Relaxed surfaces of YHf2B6 (P6/mmm)

Miller indices refer to the conventional cell with roughly a = 3.2 Å, c = 10.8 Å. A slab's termination, or an adsorbate's site, needn't be the most stable one. Unless it was free, the lattice is the bulk crystal's, which may come from another functional.

A (0001) slab with Y beyond the crystal's formula (B6Hf2Y2), relaxed in r2SCAN:
10
Lattice="3.1768 0 0 -1.5884 2.7512 0 0 0 26.1608" pbc="T T F"
Y 0 0 7.722
B 1.588 0.917 9.628
B 0 1.834 9.628
Hf 0 0 11.356
B 1.588 0.917 13.08
B 0 1.834 13.08
Hf 0 0 14.804
B 1.588 0.917 16.533
B 0 1.834 16.533
Y 0 0 18.439
